Relaxed surfaces of CsAg2Se2 (I4/mmm)

Miller indices refer to the conventional cell with roughly a = 4.4 Å, c = 14.7 Å. A slab's termination, or an adsorbate's site, needn't be the most stable one. Unless it was free, the lattice is the bulk crystal's, which may come from another functional.

A (001) slab with CO2H added as an adsorbate (8 Ag, 1 C, 4 Cs, 1 H, 2 O and 8 Se atoms), relaxed in r2SCAN with the first 11 atoms held:
24
Lattice="6.1847 0 0 0 6.1847 0 0 0 31.0783" pbc="T T F"
Cs 0 0 7.343
Se 3.092 0 9.031
Se 0 3.092 9.031
Ag 1.552 1.552 10.613
Ag 4.633 1.552 10.613
Ag 1.552 4.633 10.613
Ag 4.633 4.633 10.613
Se 0 0 12.185
Se 3.092 3.092 12.189
Cs 3.092 0 14.289
Cs 0 3.092 14.289
Se 0.009 6.12 16.385
Se 3.08 3.181 16.47
Ag 1.66 1.345 17.749
Ag 4.555 1.387 17.727
Ag 4.619 4.62 18.093
Ag 1.57 4.564 18.168
Se 3.115 0.152 19.627
Se 6.168 3.535 20.043
H 1.036 6.041 20.588
O 0.451 6.005 21.386
C 5.996 4.849 21.492
Cs 3.048 2.883 21.797
O 5.345 4.599 22.484

A (001) slab with CO2H added as an adsorbate (8 Ag, 1 C, 4 Cs, 1 H, 2 O and 8 Se atoms), relaxed in r2SCAN with the first 11 atoms held:
24
Lattice="6.1847 0 0 0 6.1847 0 0 0 31.0783" pbc="T T F"
Cs 0 0 7.343
Se 3.092 0 9.031
Se 0 3.092 9.031
Ag 1.552 1.552 10.613
Ag 4.633 1.552 10.613
Ag 1.552 4.633 10.613
Ag 4.633 4.633 10.613
Se 0 0 12.185
Se 3.092 3.092 12.189
Cs 3.092 0 14.289
Cs 0 3.092 14.289
Se 3.081 3.116 16.391
Se 0.002 6.181 16.404
Ag 1.582 1.509 17.932
Ag 4.618 1.521 17.909
Ag 1.555 4.618 18.041
Ag 4.649 4.617 18.016
Se 6.183 3.022 19.429
Se 3.115 0 19.475
Cs 2.789 3.018 21.879
O 5.633 4.07 22.103
O 1.166 5.535 22.231
C 0.007 5.147 22.452
H 5.542 5.83 23.056

A (001) slab with CO2H added as an adsorbate (8 Ag, 1 C, 4 Cs, 1 H, 2 O and 8 Se atoms), relaxed in r2SCAN with the first 11 atoms held:
24
Lattice="6.1847 0 0 0 6.1847 0 0 0 31.0783" pbc="T T F"
Cs 0 0 7.343
Se 3.092 0 9.031
Se 0 3.092 9.031
Ag 1.552 1.552 10.613
Ag 4.633 1.552 10.613
Ag 1.552 4.633 10.613
Ag 4.633 4.633 10.613
Se 0 0 12.185
Se 3.092 3.092 12.189
Cs 3.092 0 14.289
Cs 0 3.092 14.289
Se 3.006 3.049 16.415
Se 0.106 0.008 16.548
Ag 4.274 1.26 17.826
Ag 4.823 4.219 17.842
Ag 0.897 2.04 17.986
Ag 1.912 4.91 18.061
Se 0.197 3.782 19.804
Se 3.647 6.006 19.858
O 1.938 0.697 20.521
C 1.414 0.207 21.607
H 0.384 0.584 21.737
Cs 3.403 3.109 21.7
O 1.943 5.653 22.423

A (001) slab with CO2H added as an adsorbate (8 Ag, 1 C, 4 Cs, 1 H, 2 O and 8 Se atoms), relaxed in r2SCAN with the first 11 atoms held:
24
Lattice="6.1847 0 0 0 6.1847 0 0 0 31.0783" pbc="T T F"
Cs 0 0 7.343
Se 3.092 0 9.031
Se 0 3.092 9.031
Ag 1.552 1.552 10.613
Ag 4.633 1.552 10.613
Ag 1.552 4.633 10.613
Ag 4.633 4.633 10.613
Se 0 0 12.185
Se 3.092 3.092 12.189
Cs 3.092 0 14.289
Cs 0 3.092 14.289
Se 3.072 3.024 16.551
Se 0.148 6.101 16.593
Ag 4.159 5.222 17.676
Ag 5.076 1.796 17.883
Ag 1.919 1.286 18.096
Ag 1.37 4.259 18.214
Se 5.654 3.374 19.903
Se 3.698 4.666 20.166
O 1.841 0.958 20.335
H 6.135 0.241 20.411
C 0.815 0.608 21.005
O 0.72 0.646 22.244
Cs 3.867 1.445 22.375

A (001) slab (8 Ag, 4 Cs and 8 Se atoms), relaxed in r2SCAN with the first 11 atoms held:
20
Lattice="6.1847 0 0 0 6.1847 0 0 0 31.0783" pbc="T T F"
Cs 0 0 7.343
Se 3.092 0 9.031
Se 0 3.092 9.031
Ag 1.552 1.552 10.613
Ag 4.633 1.552 10.613
Ag 1.552 4.633 10.613
Ag 4.633 4.633 10.613
Se 0 0 12.185
Se 3.092 3.092 12.189
Cs 3.092 0 14.289
Cs 0 3.092 14.289
Se 6.182 0.019 16.409
Se 3.094 3.108 16.407
Ag 1.541 1.556 17.979
Ag 4.65 1.558 17.986
Ag 1.535 4.651 17.98
Ag 4.634 4.658 17.988
Se 3.086 0.016 19.567
Se 6.18 3.109 19.568
Cs 3.087 3.11 21.258
